Relaxed structures from a DFT study of a free-standing 2.35 nm diameter [100] nanowire of Al (Fm-3m); 109 atoms per repeat

They can include metastable forms, forms that only their symmetry keeps from distorting, and reference structures, such as a clean host or a free molecule. Many lattices were held, and may come from another functional.

A wire (109 Al atoms), relaxed in PBEsol:
109
Lattice="3.9884 0 0 0 34.3 0 0 -17.15 29.7047" pbc="T F F"
Al 0 5.808 3.674
Al 0 8.575 3.692
Al 0 11.342 3.674
Al 1.994 4.32 4.905
Al 1.994 12.83 4.905
Al 1.994 7.175 5.045
Al 1.994 9.975 5.045
Al 0 2.866 6.3
Al 0 14.284 6.3
Al 0 5.712 6.436
Al 0 11.438 6.436
Al 0 8.575 6.475
Al 1.994 1.429 7.707
Al 1.994 15.721 7.707
Al 1.994 4.287 7.786
Al 1.994 7.142 7.838
Al 1.994 10.008 7.838
Al 1.994 12.863 7.786
Al 0 0.023 9.143
Al 0 17.127 9.143
Al 0 2.893 9.17
Al 0 5.726 9.225
Al 0 8.575 9.24
Al 0 11.424 9.225
Al 0 14.257 9.17
Al 1.994 -1.372 10.598
Al 1.994 1.509 10.564
Al 1.994 4.332 10.609
Al 1.994 7.157 10.642
Al 1.994 9.993 10.642
Al 1.994 12.818 10.609
Al 1.994 15.641 10.564
Al 1.994 18.522 10.598
Al 0 0.159 11.989
Al 0 2.948 12.004
Al 0 5.757 12.034
Al 0 8.575 12.05
Al 0 11.393 12.034
Al 0 14.202 12.004
Al 0 16.991 11.989
Al 0 -2.603 12.086
Al 0 19.753 12.086
Al 1.994 1.561 13.419
Al 1.994 4.365 13.435
Al 1.994 7.172 13.449
Al 1.994 9.978 13.449
Al 1.994 12.785 13.435
Al 1.994 15.589 13.419
Al 1.994 -1.232 13.452
Al 1.994 18.382 13.452
Al 0 -2.585 14.852
Al 0 0.198 14.852
Al 0 2.963 14.852
Al 0 5.773 14.852
Al 0 8.575 14.852
Al 0 11.377 14.852
Al 0 14.187 14.852
Al 0 16.952 14.852
Al 0 19.735 14.852
Al 1.994 -1.232 16.253
Al 1.994 1.561 16.285
Al 1.994 4.365 16.27
Al 1.994 7.172 16.255
Al 1.994 9.978 16.255
Al 1.994 12.785 16.27
Al 1.994 15.589 16.285
Al 1.994 18.382 16.253
Al 0 -2.603 17.619
Al 0 19.753 17.619
Al 0 0.159 17.716
Al 0 2.948 17.701
Al 0 5.757 17.671
Al 0 8.575 17.655
Al 0 11.393 17.671
Al 0 14.202 17.701
Al 0 16.991 17.716
Al 1.994 -1.372 19.107
Al 1.994 1.509 19.141
Al 1.994 4.332 19.095
Al 1.994 7.157 19.063
Al 1.994 9.993 19.063
Al 1.994 12.818 19.095
Al 1.994 15.641 19.141
Al 1.994 18.522 19.107
Al 0 2.893 20.535
Al 0 5.726 20.48
Al 0 8.575 20.464
Al 0 11.424 20.48
Al 0 14.257 20.535
Al 0 0.023 20.561
Al 0 17.127 20.561
Al 1.994 4.287 21.919
Al 1.994 7.142 21.866
Al 1.994 10.008 21.866
Al 1.994 12.863 21.919
Al 1.994 1.429 21.998
Al 1.994 15.721 21.998
Al 0 8.575 23.229
Al 0 5.712 23.269
Al 0 11.438 23.269
Al 0 2.866 23.404
Al 0 14.284 23.404
Al 1.994 7.175 24.659
Al 1.994 9.975 24.659
Al 1.994 4.32 24.8
Al 1.994 12.83 24.8
Al 0 5.808 26.031
Al 0 8.575 26.013
Al 0 11.342 26.031

A wire (109 Al atoms), relaxed in r2SCAN:
109
Lattice="3.9884 0 0 0 34.3 0 0 -17.15 29.7047" pbc="T F F"
Al 0 5.837 3.709
Al 0 11.313 3.709
Al 0 8.575 3.758
Al 1.994 4.367 4.933
Al 1.994 12.783 4.933
Al 1.994 7.184 5.096
Al 1.994 9.967 5.096
Al 0 2.893 6.334
Al 0 14.257 6.334
Al 0 5.72 6.459
Al 0 8.575 6.513
Al 0 11.43 6.459
Al 1.994 1.463 7.74
Al 1.994 15.687 7.74
Al 1.994 4.301 7.795
Al 1.994 12.849 7.795
Al 1.994 7.144 7.865
Al 1.994 10.006 7.865
Al 0 0.057 9.17
Al 0 2.9 9.177
Al 0 5.728 9.241
Al 0 11.422 9.241
Al 0 14.25 9.177
Al 0 17.093 9.17
Al 0 8.575 9.268
Al 1.994 -1.344 10.644
Al 1.994 1.518 10.578
Al 1.994 4.34 10.618
Al 1.994 12.81 10.618
Al 1.994 15.632 10.578
Al 1.994 18.495 10.644
Al 1.994 7.163 10.66
Al 1.994 9.987 10.66
Al 0 0.181 11.997
Al 0 2.963 12.005
Al 0 5.769 12.046
Al 0 11.381 12.046
Al 0 14.187 12.005
Al 0 16.969 11.997
Al 0 -2.569 12.114
Al 0 8.575 12.06
Al 0 19.719 12.114
Al 1.994 1.587 13.422
Al 1.994 4.382 13.441
Al 1.994 12.768 13.441
Al 1.994 15.563 13.422
Al 1.994 -1.182 13.461
Al 1.994 7.174 13.451
Al 1.994 9.976 13.451
Al 1.994 18.332 13.461
Al 0 -2.519 14.852
Al 0 0.235 14.852
Al 0 2.99 14.852
Al 0 5.783 14.852
Al 0 8.575 14.852
Al 0 11.367 14.852
Al 0 14.16 14.852
Al 0 16.915 14.852
Al 0 19.669 14.852
Al 1.994 -1.182 16.244
Al 1.994 18.332 16.244
Al 1.994 1.587 16.283
Al 1.994 4.382 16.264
Al 1.994 7.174 16.253
Al 1.994 9.976 16.253
Al 1.994 12.768 16.264
Al 1.994 15.563 16.283
Al 0 -2.569 17.591
Al 0 8.575 17.645
Al 0 19.719 17.591
Al 0 0.181 17.708
Al 0 2.963 17.699
Al 0 5.769 17.658
Al 0 11.381 17.658
Al 0 14.187 17.699
Al 0 16.969 17.708
Al 1.994 7.163 19.045
Al 1.994 9.987 19.045
Al 1.994 -1.345 19.061
Al 1.994 1.518 19.127
Al 1.994 4.34 19.086
Al 1.994 12.81 19.086
Al 1.994 15.632 19.127
Al 1.994 18.494 19.061
Al 0 8.575 20.437
Al 0 0.057 20.535
Al 0 2.9 20.528
Al 0 5.728 20.464
Al 0 11.422 20.464
Al 0 14.25 20.528
Al 0 17.093 20.535
Al 1.994 7.144 21.84
Al 1.994 10.006 21.84
Al 1.994 4.301 21.909
Al 1.994 12.849 21.909
Al 1.994 1.463 21.965
Al 1.994 15.687 21.965
Al 0 5.72 23.246
Al 0 8.575 23.191
Al 0 11.43 23.246
Al 0 2.893 23.37
Al 0 14.257 23.37
Al 1.994 7.183 24.608
Al 1.994 9.966 24.608
Al 1.994 4.367 24.772
Al 1.994 12.783 24.772
Al 0 8.575 25.946
Al 0 5.837 25.996
Al 0 11.313 25.996
